Relaxed crystal structures

CuTiON (R3m), relaxed in r2SCAN:
{"group": "R3m", "cell": {"a": 3.029, "c": 17.155}, "sites": [["Cu", "3a", 0, 0, 0], ["Ti", "3a", 0, 0, 0.4922], ["N", "3a", 0, 0, 0.1063], ["O", "3a", 0, 0, 0.8927]]}

AlTiO3 (R32), relaxed in r2SCAN:
{"group": "R32", "cell": {"a": 4.995, "c": 13.194}, "sites": [["Ti", "6c", 0, 0, 0.1007], ["Al", "6c", 0, 0, 0.398], ["O", "9d", 0.3297, 0, 0], ["O", "9e", 0.7125, 0, 0.5]]}

Ti2TaO2N3 (Cmcm), relaxed in r2SCAN:
{"group": "Cmcm", "cell": {"a": 3.889, "b": 9.751, "c": 9.979}, "sites": [["Ta", "4c", 0, 0.1993, 0.25], ["Ti", "8f", 0, 0.1465, 0.56], ["N", "4c", 0, 0.7601, 0.25], ["O", "8f", 0, 0.0438, 0.1178], ["N", "8f", 0, 0.308, 0.0718]]}

CrTiO2N (Cc), relaxed in r2SCAN:
{"group": "Cc", "cell": {"a": 8.626, "b": 5.062, "c": 5.472, "beta": 123.06}, "sites": [["Ti", "4a", 0.148, 0.2652, 0.444], ["Cr", "4a", 0.3404, 0.2558, 0.0565], ["N", "4a", 0.2437, 0.5515, 0.7612], ["O", "4a", 0.3998, 0.0964, 0.7657], ["O", "4a", 0.0939, 0.0891, 0.7777]]}

CrTiO2N (P-1), relaxed in r2SCAN:
{"group": "P-1", "cell": {"a": 5.383, "b": 5.435, "c": 5.449, "alpha": 54.26, "beta": 55.45, "gamma": 56.11}, "sites": [["Cr", "2i", 0.349, 0.3354, 0.3504], ["Ti", "2i", 0.1626, 0.1337, 0.1263], ["N", "2i", 0.5513, 0.9514, 0.2449], ["O", "2i", 0.2436, 0.5598, 0.9441], ["O", "2i", 0.9409, 0.2507, 0.5662]]}

CrTi3O3N3 (R3), relaxed in r2SCAN:
{"group": "R3", "cell": {"a": 5.047, "c": 13.876}, "sites": [["Ti", "3a", 0, 0, 0.108], ["Ti", "3a", 0, 0, 0.8906], ["Ti", "3a", 0, 0, 0.3942], ["Cr", "3a", 0, 0, 0.592], ["O", "9b", 0.3023, -0.0079, -0.0004], ["N", "9b", 0.6928, 0.0002, 0.4992]]}

CrTiO3 (R3c), relaxed in r2SCAN:
{"group": "R3c", "cell": {"a": 5.022, "c": 13.697}, "sites": [["Cr", "6a", 0, 0, 0.346], ["Ti", "6a", 0, 0, 0.1544], ["O", "18b", 0.3134, 1.0035, 0.2529]]}

CrTiO3 (R-3), relaxed in r2SCAN:
{"group": "R-3", "cell": {"a": 4.994, "c": 13.979}, "sites": [["Cr", "6c", 0, 0, 0.3437], ["Ti", "6c", 0, 0, 0.1494], ["O", "18f", 0.3071, -0.0048, 0.2516]]}

CrTi2VO5N (P1), relaxed in r2SCAN:
{"group": "P1", "cell": {"a": 5.431, "b": 5.44, "c": 5.48, "alpha": 54.61, "beta": 55.16, "gamma": 55.41}, "sites": [["V", "1a", 0.347, 0.341, 0.347], ["Cr", "1a", 0.6516, 0.66, 0.6496], ["Ti", "1a", 0.1553, 0.1345, 0.155], ["Ti", "1a", 0.8394, 0.8543, 0.8792], ["N", "1a", 0.5553, 0.9401, 0.248], ["O", "1a", 0.2434, 0.567, 0.938], ["O", "1a", 0.9263, 0.2515, 0.5638], ["O", "1a", 0.4407, 0.0469, 0.7664], ["O", "1a", 0.7671, 0.4435, 0.0444], ["O", "1a", 0.0438, 0.7645, 0.4377]]}

CrTiO2N (Cc), relaxed in PBEsol:
{"group": "Cc", "cell": {"a": 8.516, "b": 5.01, "c": 5.415, "beta": 122.76}, "sites": [["Ti", "4a", 0.148, 0.2632, 0.444], ["Cr", "4a", 0.3354, 0.2606, 0.0428], ["N", "4a", 0.2487, 0.5534, 0.7558], ["O", "4a", 0.3989, 0.0892, 0.7566], ["O", "4a", 0.0892, 0.094, 0.7645]]}
